Relaxed surfaces of GeZn15Te16 (I-43m)

Miller indices refer to the conventional cell with roughly a = 12.2 Å. A slab's termination, or an adsorbate's site, needn't be the most stable one. Unless it was free, the lattice is the bulk crystal's, which may come from another functional.

A (110) slab (2 Ge, 32 Te and 30 Zn atoms), relaxed in r2SCAN+rVV10 with the first 32 atoms held:
64
Lattice="10.5982 0 0 -3.5327 9.9921 0 0 0 29.4281" pbc="T T F"
Zn 0.003 0.004 11.406
Te 6.179 4.977 11.441
Te 2.632 7.485 11.441
Zn 7.065 2.498 11.457
Te 9.698 2.489 11.473
Zn 3.536 5 11.508
Zn 0 7.494 11.457
Te -0.886 9.973 11.473
Te 6.114 8.647 13.454
Zn 3.571 1.266 13.591
Te 6.205 1.254 13.611
Te 2.647 3.743 13.645
Zn 0.003 3.789 13.591
Zn 7.068 6.199 13.598
Te -0.886 6.268 13.611
Zn 3.488 8.73 13.598
Ge 0 0 15.783
Te 2.854 0 15.783
Zn 7.021 2.523 15.783
Te -0.951 2.69 15.783
Zn 3.533 4.996 15.783
Te 6.165 5.014 15.783
Zn 0.039 7.461 15.783
Te 2.673 7.484 15.783
Te 2.647 3.743 17.922
Zn 3.571 1.266 17.976
Te 6.205 1.254 17.956
Zn 0.003 3.789 17.976
Zn 7.068 6.199 17.969
Te -0.886 6.268 17.956
Zn 3.488 8.73 17.969
Te 6.114 8.647 18.113
Ge 3.367 4.762 6.908
Te 2.753 0.106 7
Te -0.817 2.631 7
Te 6.118 5.053 7.043
Te 2.724 7.453 7.043
Zn 0.27 0.382 7.662
Zn 7.297 2.842 7.704
Zn 0.247 7.827 7.704
Zn 6.988 6.204 9.23
Zn 3.52 8.656 9.23
Zn 3.494 1.224 9.265
Te 6.162 1.181 9.333
Zn -0.01 3.703 9.265
Te -0.94 6.203 9.333
Te 6.169 8.724 9.271
Te 2.65 3.748 9.372
Te 9.703 2.457 20.078
Te 6.154 4.927 20.088
Te 2.594 7.445 20.088
Te -0.917 9.967 20.078
Zn 7.051 2.434 20.195
Zn 3.496 4.943 20.154
Zn -0.056 7.459 20.195
Zn 7.027 9.938 20.26
Zn 3.785 1.603 21.707
Zn 0.25 4.103 21.707
Zn 7.289 6.584 21.717
Zn 3.778 9.067 21.717
Te 6.247 1.317 22.43
Te 2.719 3.846 22.414
Te -0.84 6.329 22.43
Te 6.229 8.809 22.494

A (321) slab (4 Ge, 64 Te and 60 Zn atoms), relaxed in r2SCAN+rVV10 with the first 64 atoms held:
128
Lattice="10.5982 0 0 -3.5327 26.4367 0 0 0 29.7544" pbc="T T F"
Zn 7.104 5.161 12.022
Te 9.738 5.183 12.015
Te 6.179 11.79 11.989
Zn 3.536 11.851 12.025
Te 2.647 18.388 12.003
Te -0.86 25.022 12.001
Zn 7.104 25.027 11.978
Zn 0.003 18.432 12.058
Te 2.582 22.515 12.703
Zn 0 2.833 12.829
Te 2.632 2.85 12.823
Te -0.86 9.449 12.836
Te 6.165 16.047 12.847
Zn 3.533 16.051 12.829
Zn -0.044 22.641 12.812
Zn 7.104 9.467 12.851
Zn 3.488 0.496 13.638
Te 6.114 0.654 13.584
Zn 7.068 13.678 13.597
Zn 3.536 20.249 13.641
Te 6.179 20.319 13.631
Zn -0.044 7.076 13.671
Te -0.886 13.677 13.668
Te 2.582 7.045 13.835
Zn 7.068 17.969 14.423
Zn 3.536 4.684 14.5
Te 6.179 4.746 14.465
Zn 0 11.33 14.464
Te 2.632 11.316 14.452
Te -0.886 17.943 14.489
Ge 3.533 24.548 14.464
Te 6.386 24.548 14.464
Zn 0.039 15.585 15.249
Te 9.712 2.349 15.26
Zn 7.068 2.41 15.296
Te 6.179 8.946 15.273
Zn 3.536 8.99 15.329
Te 2.673 15.581 15.272
Te -0.86 22.178 15.285
Zn 7.104 22.156 15.293
Te 6.114 13.073 15.974
Zn 0.039 0.025 16.121
Te 2.673 0.008 16.106
Zn 7.065 6.609 16.1
Te 9.698 6.606 16.117
Zn 3.488 13.199 16.083
Zn 0 19.828 16.1
Te 2.632 19.845 16.094
Zn 0.003 4.236 16.868
Te 2.647 4.236 16.938
Zn 7.068 10.807 16.912
Te -0.886 10.877 16.901
Zn 3.488 17.491 16.909
Te 6.114 17.649 16.854
Zn -0.044 24.071 16.942
Te 2.582 24.04 17.106
Zn 3.533 1.888 17.735
Te 6.165 1.875 17.723
Zn 0.003 8.528 17.694
Te -0.679 15.107 17.735
Ge 7.065 15.107 17.735
Te 6.179 21.741 17.736
Te 2.647 8.502 17.759
Zn 3.536 21.679 17.771
Te 6.467 25.986 6.954
Te -0.742 23.581 7.746
Te 2.653 16.995 7.935
Zn 4.337 25.777 8.154
Zn -3.171 23.972 8.377
Te 2.719 21.239 8.484
Te 2.811 1.479 8.561
Te 6.295 14.723 8.597
Ge 0.392 18.046 8.687
Zn 0.386 0.901 9.016
Zn 3.851 15.088 9.242
Zn 0.282 21.669 9.155
Te 6.203 18.925 9.336
Te -0.757 12.317 9.378
Zn -0.156 25.506 9.453
Zn 3.6 18.999 9.58
Te 2.549 25.455 9.801
Zn 7.372 12.806 9.953
Te 6.287 3.454 10.137
Zn 6.901 16.636 10.344
Zn 3.474 22.954 10.285
Te 2.827 9.888 10.387
Te -0.915 16.496 10.435
Te 6.149 23.091 10.418
Zn 3.872 2.752 10.556
Zn 0.348 10.426 10.772
Zn 6.95 20.623 11.126
Te 9.674 0.933 11.22
Zn 6.99 1.202 11.18
Ge 3.464 7.288 11.165
Te 6.159 7.587 11.244
Zn -0.052 14.074 11.175
Te -0.97 20.738 11.216
Te 2.6 14.155 11.269
Zn 3.849 6.244 17.97
Zn 0.469 12.746 17.966
Te -0.908 19.449 18.531
Te 6.137 25.912 18.507
Zn 7.481 3.837 18.74
Te 6.302 6.191 18.656
Zn 3.915 10.528 18.706
Te 2.885 12.888 18.654
Zn 7.026 19.392 18.673
Zn 3.488 25.98 18.717
Zn 0.414 17.294 18.799
Te -0.937 23.549 19.345
Te 9.913 3.923 19.427
Te 6.346 10.626 19.437
Te 2.828 16.863 19.394
Zn 0.278 1.538 19.477
Zn 7.624 8.395 19.548
Zn 7.021 23.607 19.489
Te 2.74 1.542 20.226
Te -0.601 8.137 20.168
Te 2.572 21.248 20.194
Zn 3.867 19.038 20.345
Zn 0.238 25.62 20.334
Zn -0.118 21.235 20.45
Te 6.283 18.713 21.055
Zn 3.794 23.318 21.164
Te 2.675 25.651 21.175
Zn 7.345 20.939 21.939
Te 6.223 23.289 21.936
Te -0.884 20.718 22.767

A (211) slab (3 Ge, 48 Te and 45 Zn atoms), relaxed in r2SCAN+rVV10 with the first 48 atoms held:
96
Lattice="10.5982 0 0 0 17.3069 0 0 0 30.4593" pbc="T T F"
Zn 0.039 0 12.067
Te 2.673 0 12.091
Zn 0 4.327 12.101
Te 2.632 4.343 12.092
Zn 10.554 8.653 12.126
Zn 0 12.98 12.101
Te 2.632 12.964 12.092
Te 2.582 8.653 12.293
Zn 3.488 2.185 13.337
Te 6.114 2.33 13.254
Te 6.179 6.515 13.346
Te 6.179 10.792 13.346
Te 6.114 14.977 13.254
Zn 3.488 15.122 13.337
Zn 3.536 6.461 13.392
Zn 3.536 10.846 13.392
Ge 7.065 0 14.599
Te 9.919 0 14.599
Te 9.712 4.311 14.58
Zn 7.068 4.378 14.603
Zn 7.065 8.653 14.599
Te 9.698 8.653 14.617
Zn 7.068 12.929 14.603
Te 9.712 12.996 14.58
Zn 0.003 6.468 15.802
Zn 0.003 10.839 15.802
Zn 0.039 2.192 15.865
Te 2.673 2.172 15.853
Te 2.647 6.481 15.871
Te 2.647 10.826 15.871
Zn 0.039 15.115 15.865
Te 2.673 15.135 15.853
Zn 3.488 0 17.122
Zn 3.533 4.327 17.097
Te 6.165 4.311 17.088
Zn 3.571 8.653 17.063
Te 6.205 8.653 17.087
Zn 3.533 12.98 17.097
Te 6.165 12.996 17.088
Te 6.114 0 17.289
Te 9.647 6.324 18.25
Te 9.647 10.983 18.25
Te 9.712 2.139 18.342
Zn 7.021 6.468 18.333
Zn 7.021 10.839 18.333
Te 9.712 15.168 18.342
Zn 7.068 2.192 18.388
Zn 7.068 15.115 18.388
Te 10.025 0 6.958
Zn 7.893 0 8.18
Te 2.837 2.203 8.178
Te 2.837 15.104 8.178
Zn 0.409 1.713 8.727
Zn 0.409 15.594 8.727
Te 6.325 4.43 9.353
Te 6.325 12.877 9.353
Zn 3.403 0 9.503
Ge 3.532 8.653 9.713
Te 6.101 8.653 9.7
Te 6.103 0 9.858
Zn 3.912 3.802 9.907
Zn 3.912 13.505 9.907
Zn 7.009 2.398 10.794
Te 9.818 6.487 10.779
Te 9.818 10.819 10.779
Zn 7.009 14.909 10.794
Te 9.687 2.16 10.881
Zn 7.211 6.43 10.911
Zn 7.211 10.877 10.911
Te 9.687 15.147 10.881
Te 2.514 8.653 19.549
Zn 0.008 0 19.622
Te 2.625 0 19.606
Te 2.612 4.24 19.555
Te 2.612 13.067 19.555
Zn 10.561 4.278 19.692
Zn 10.561 13.029 19.692
Ge 10.273 8.653 19.777
Zn 3.801 6.408 20.206
Zn 3.801 10.899 20.206
Te 6.076 2.159 20.851
Te 6.248 6.64 20.862
Te 6.248 10.667 20.862
Te 6.076 15.148 20.851
Zn 3.349 2.098 21.083
Zn 3.349 15.209 21.083
Zn 7.306 4.347 21.398
Zn 7.306 12.96 21.398
Zn 7.342 0 21.451
Te 9.738 4.552 22.144
Te 9.738 12.755 22.144
Te 9.785 0 22.158
Zn 0.379 2.343 22.695
Zn 0.379 14.964 22.695
Te 2.728 2.349 23.5
Te 2.728 14.958 23.5

A (411) slab (4 Ge, 64 Te and 60 Zn atoms), relaxed in r2SCAN+rVV10 with the first 41 atoms held:
128
Lattice="17.3069 0 0 -8.6534 18.3567 0 0 0 25.8148" pbc="T T F"
Te 8.653 5.727 10.907
Zn -4.378 12.236 11.466
Ge 0 12.238 11.461
Zn 4.378 12.236 11.466
Zn 8.653 12.238 11.461
Te -6.481 16.836 11.483
Te -2.172 16.806 11.473
Te 2.172 16.806 11.473
Te 6.481 16.836 11.483
Zn -2.185 5.138 12.158
Zn 2.185 5.138 12.158
Zn 6.461 5.108 12.224
Zn 10.846 5.108 12.224
Te 0 9.492 12.238
Te -4.311 9.686 12.163
Te 4.311 9.686 12.163
Te 8.653 9.71 12.195
Te 2.33 2.589 12.793
Te 14.977 2.589 12.793
Te 6.515 2.551 12.899
Te 10.792 2.551 12.899
Zn -4.327 16.317 12.904
Zn 4.327 16.317 12.904
Zn 8.653 16.271 12.882
Zn 0 16.367 12.916
Zn 6.468 9.163 13.581
Zn 10.839 9.163 13.581
Te 8.653 13.743 13.621
Te -4.311 13.782 13.611
Te 4.311 13.782 13.611
Zn -2.192 9.146 13.651
Zn 2.192 9.146 13.651
Te 0 13.885 13.791
Ge 0 2.04 14.346
Zn 8.653 2.04 14.346
Zn 4.378 2.038 14.351
Zn 12.929 2.038 14.351
Te -2.172 6.608 14.357
Te 2.172 6.608 14.357
Te 6.481 6.638 14.368
Te 10.826 6.638 14.368
Te -2.046 4.667 6.939
Te 4.371 15.67 7.637
Te 8.679 15.688 7.554
Te 0.02 15.846 7.552
Te -4.307 15.656 7.658
Zn 4.408 18.062 8.045
Zn -4.157 18.022 8.178
Te -2.132 8.341 8.381
Te 6.513 8.403 8.406
Te 10.824 8.401 8.407
Te 2.166 8.302 8.457
Ge 8.382 4.199 8.568
Zn 13.637 4.147 8.722
Zn -0.568 3.787 8.794
Zn 2.224 10.666 9.026
Zn 6.496 10.757 9.024
Zn 10.826 10.755 9.022
Zn -1.99 15.711 9.048
Zn 2.049 15.765 9.02
Te -0.009 1.31 9.101
Zn 5.993 4.025 9.148
Zn -2.175 10.683 9.07
Zn -6.617 15.725 9.057
Zn 6.674 15.707 9.061
Te 8.579 1.555 9.21
Te 4.317 1.807 9.359
Te 12.898 1.708 9.469
Te 2.392 12.949 9.892
Zn -0.023 7.994 9.993
Zn 4.367 8.093 10.004
Zn 13.018 8.148 9.955
Zn 8.668 8.187 10.001
Te -2.356 12.967 9.958
Te 6.52 12.965 10.092
Te 10.793 12.963 10.089
Zn 2.013 1.029 10.71
Zn 15.262 1.003 10.697
Te 0.012 5.479 10.742
Te 4.365 5.573 10.7
Te 12.951 5.638 10.748
Zn 6.544 1.007 10.757
Zn 10.584 1.018 10.782
Te 4.253 17.861 15.034
Zn 6.45 13.239 15.078
Zn 10.873 13.281 15.098
Te 8.771 17.621 15.121
Te -4.305 17.851 15.055
Te 0.024 17.854 15.114
Zn 2.212 13.528 15.16
Zn -2.22 13.551 15.171
Te -2.182 10.884 15.666
Te 2.175 10.877 15.666
Zn 0.008 6.215 15.777
Te 6.464 10.626 15.81
Te 10.848 10.627 15.791
Zn 13.01 6.241 15.897
Zn 4.275 6.264 15.921
Zn 8.656 6.378 15.877
Zn 6.445 16.891 15.928
Te 4.372 3.598 16.502
Te 12.74 3.626 16.502
Te 8.621 3.668 16.474
Zn -0.007 9.87 16.572
Zn -4.218 9.627 16.723
Zn 4.212 9.634 16.737
Zn 2.152 17.414 16.721
Zn -2.185 17.483 16.669
Te 0.272 3.795 16.849
Zn -6.214 17.225 16.781
Zn 15.152 3.487 16.947
Te 6.265 14.708 17.309
Zn 8.72 14.859 17.256
Te -6.166 14.593 17.361
Te 2.442 14.803 17.408
Te -2.433 14.856 17.401
Zn 0.003 14.935 17.429
Zn 6.542 2.445 17.499
Ge 8.675 10.226 17.621
Zn 2.571 2.183 17.657
Zn 10.38 2.275 17.69
Te -0.009 7.74 17.929
Te -3.423 7.595 18.019
Te 3.406 7.611 18.035
Te 8.67 7.683 18.069
Te 1.748 0.206 18.832
Te 11.213 0.33 18.892
Te 6.483 0.404 18.859
